Relaxed surfaces of Ti3HgC2 (P63/mmc)

Miller indices refer to the conventional cell with roughly a = 3.1 Å, c = 19.0 Å. A slab's termination, or an adsorbate's site, needn't be the most stable one. Unless it was free, the lattice is the bulk crystal's, which may come from another functional.

A (0001) slab (4 C, 2 Hg and 6 Ti atoms), relaxed in r2SCAN with the first 7 atoms held:
12
Lattice="3.1046 0 0 -1.5523 2.6887 0 0 0 31.2691" pbc="T T F"
C 0 1.792 10.795
Ti 0 0 12.091
C 1.552 0.896 13.386
Ti 0 1.792 14.438
Hg 0 0 16.831
Ti 0 1.792 19.224
C 1.552 0.896 20.276
Hg 0 0 7.397
Ti 1.552 0.896 9.762
Ti 0 0 21.557
C 0 1.792 22.886
Ti 1.552 0.896 23.885

A (0001) slab with H added as an adsorbate (12 C, 1 H, 6 Hg and 18 Ti atoms), relaxed in r2SCAN with the first 27 atoms held:
37
Lattice="0 5.3774 0 -4.657 2.6887 0 0 0 31.2691" pbc="T T F"
Hg 0 0 6.147
Hg -1.552 2.689 6.147
Hg -3.105 5.377 6.147
Ti -1.552 0.896 8.512
Ti -3.105 3.585 8.512
Ti 0 3.585 8.512
C -3.105 1.792 9.545
C 0 1.792 9.545
C -1.552 4.481 9.545
Ti 0 0 10.841
Ti -1.552 2.689 10.841
Ti -3.105 5.377 10.841
C -1.552 0.896 12.136
C -3.105 3.585 12.136
C 0 3.585 12.136
Ti -3.105 1.792 13.188
Ti 0 1.792 13.188
Ti -1.552 4.481 13.188
Hg 0 0 15.581
Hg -1.552 2.689 15.581
Hg -3.105 5.377 15.581
Ti -3.105 1.792 17.974
Ti 0 1.792 17.974
Ti -1.552 4.481 17.974
C -1.552 0.896 19.026
C -3.105 3.585 19.026
C 0 3.585 19.026
Ti 0 0 20.298
Ti -1.552 2.689 20.318
Ti -3.105 5.377 20.318
C -3.104 1.792 21.626
C 0 1.793 21.626
C -1.552 4.481 21.626
Ti -1.509 0.871 22.643
Ti -3.148 3.56 22.643
Ti 0 3.635 22.643
H 0 0 23.673

A (0001) slab with H added as an adsorbate (12 C, 1 H, 6 Hg and 18 Ti atoms), relaxed in r2SCAN with the first 27 atoms held:
37
Lattice="0 5.3774 0 -4.657 2.6887 0 0 0 31.2691" pbc="T T F"
Hg 0 0 6.147
Hg -1.552 2.689 6.147
Hg -3.105 5.377 6.147
Ti -1.552 0.896 8.512
Ti -3.105 3.585 8.512
Ti 0 3.585 8.512
C -3.105 1.792 9.545
C 0 1.792 9.545
C -1.552 4.481 9.545
Ti 0 0 10.841
Ti -1.552 2.689 10.841
Ti -3.105 5.377 10.841
C -1.552 0.896 12.136
C -3.105 3.585 12.136
C 0 3.585 12.136
Ti -3.105 1.792 13.188
Ti 0 1.792 13.188
Ti -1.552 4.481 13.188
Hg 0 0 15.581
Hg -1.552 2.689 15.581
Hg -3.105 5.377 15.581
Ti -3.105 1.792 17.974
Ti 0 1.792 17.974
Ti -1.552 4.481 17.974
C -1.552 0.896 19.026
C -3.105 3.585 19.026
C 0 3.585 19.026
Ti -0.01 0.006 20.31
Ti -1.542 2.695 20.31
Ti -3.105 5.366 20.31
C -3.105 1.792 21.501
C 0 1.792 21.69
C -1.552 4.481 21.69
Ti -1.628 0.94 22.652
Ti -3.105 3.498 22.652
Ti -4.582 6.317 22.652
H -3.105 1.792 23.849
